Relaxed crystal structures

CeCoGe2 (Cmcm), relaxed in r2SCAN:
{"group": "Cmcm", "cell": {"a": 4.22, "b": 16.799, "c": 4.18}, "sites": [["Ce", "4c", 0, 0.1103, 0.25], ["Co", "4c", 0, 0.3197, 0.25], ["Ge", "4c", 0, 0.4564, 0.25], ["Ge", "4c", 0, 0.7501, 0.25]]}

CeRhGe2 (Cmcm), relaxed in r2SCAN:
{"group": "Cmcm", "cell": {"a": 4.335, "b": 17.161, "c": 4.328}, "sites": [["Ce", "4c", 0, 0.1085, 0.25], ["Rh", "4c", 0, 0.32, 0.25], ["Ge", "4c", 0, 0.4599, 0.25], ["Ge", "4c", 0, 0.7497, 0.25]]}

CeRhGe2 (Cmcm), relaxed in PBE:
{"group": "Cmcm", "cell": {"a": 4.284, "b": 17.213, "c": 4.353}, "sites": [["Ce", "4c", 0, 0.1089, 0.25], ["Rh", "4c", 0, 0.3217, 0.25], ["Ge", "4c", 0, 0.4618, 0.25], ["Ge", "4c", 0, 0.7491, 0.25]]}

ScCoC2 (P4/nmm), relaxed in PBE:
{"group": "P4/nmm", "origin": 2, "cell": {"a": 3.364, "c": 7.172}, "sites": [["Sc", "2c", 0.25, 0.25, 0.1534], ["Co", "2b", 0.75, 0.25, 0.5], ["C", "2c", 0.25, 0.25, 0.6496], ["C", "2c", 0.25, 0.25, 0.8468]]}

CeIrGe2 (Cmcm), relaxed in r2SCAN:
{"group": "Cmcm", "cell": {"a": 4.34, "b": 17.129, "c": 4.368}, "sites": [["Ce", "4c", 0, 0.1101, 0.25], ["Ir", "4c", 0, 0.3213, 0.25], ["Ge", "4c", 0, 0.4613, 0.25], ["Ge", "4c", 0, 0.7494, 0.25]]}

YIrGe2 (Immm), relaxed in r2SCAN:
{"group": "Immm", "cell": {"a": 4.266, "b": 8.836, "c": 16.076}, "sites": [["Y", "4i", 0, 0, 0.2942], ["Y", "4h", 0, 0.24, 0.5], ["Ir", "8l", 0, 0.2486, 0.1454], ["Ge", "4i", 0, 0, 0.0775], ["Ge", "4j", 0.5, 0, 0.4233], ["Ge", "8l", 0, 0.346, 0.2989]]}

ScRhGe2 (Pnma), relaxed in r2SCAN:
{"group": "Pnma", "cell": {"a": 6.516, "b": 4.154, "c": 9.799}, "sites": [["Sc", "4c", 0.2703, 0.25, 0.3136], ["Rh", "4c", 0.9098, 0.25, 0.9061], ["Ge", "4c", 0.2591, 0.25, 0.0217], ["Ge", "4c", 0.5346, 0.25, 0.8338]]}

LuRhGe2 (Pnma), relaxed in r2SCAN:
{"group": "Pnma", "cell": {"a": 6.565, "b": 4.243, "c": 9.975}, "sites": [["Lu", "4c", 0.2714, 0.25, 0.3183], ["Rh", "4c", 0.9118, 0.25, 0.9035], ["Ge", "4c", 0.2575, 0.25, 0.026], ["Ge", "4c", 0.5365, 0.25, 0.8371]]}

LuRhGe2 (Immm), relaxed in r2SCAN:
{"group": "Immm", "cell": {"a": 4.198, "b": 8.792, "c": 15.786}, "sites": [["Lu", "4i", 0, 0, 0.2953], ["Lu", "4h", 0, 0.2339, 0.5], ["Rh", "8l", 0, 0.2488, 0.1457], ["Ge", "4i", 0, 0, 0.0781], ["Ge", "4j", 0.5, 0, 0.4227], ["Ge", "8l", 0, 0.3476, 0.3002]]}

ScIrGe2 (Pnma), relaxed in r2SCAN:
{"group": "Pnma", "cell": {"a": 6.514, "b": 4.185, "c": 9.793}, "sites": [["Sc", "4c", 0.2749, 0.25, 0.311], ["Ir", "4c", 0.9063, 0.25, 0.9076], ["Ge", "4c", 0.2624, 0.25, 0.0201], ["Ge", "4c", 0.5306, 0.25, 0.8327]]}

YRhGe2 (Immm), relaxed in r2SCAN:
{"group": "Immm", "cell": {"a": 4.277, "b": 8.853, "c": 15.9}, "sites": [["Y", "4i", 0, 0, 0.2939], ["Y", "4h", 0, 0.2362, 0.5], ["Rh", "8l", 0, 0.2481, 0.1467], ["Ge", "4i", 0, 0, 0.0788], ["Ge", "4j", 0.5, 0, 0.4226], ["Ge", "8l", 0, 0.3464, 0.3019]]}

YRhGe2 (Pnma), relaxed in r2SCAN:
{"group": "Pnma", "cell": {"a": 6.632, "b": 4.3, "c": 10.117}, "sites": [["Y", "4c", 0.2654, 0.25, 0.3224], ["Rh", "4c", 0.9142, 0.25, 0.901], ["Ge", "4c", 0.2539, 0.25, 0.0298], ["Ge", "4c", 0.5424, 0.25, 0.8387]]}

YRhGe2 (Immm), relaxed in PBE:
{"group": "Immm", "cell": {"a": 4.299, "b": 8.923, "c": 15.979}, "sites": [["Y", "4i", 0, 0, 0.2941], ["Y", "4h", 0, 0.2344, 0.5], ["Rh", "8l", 0, 0.2489, 0.1466], ["Ge", "4i", 0, 0, 0.0794], ["Ge", "4j", 0.5, 0, 0.4222], ["Ge", "8l", 0, 0.3467, 0.302]]}
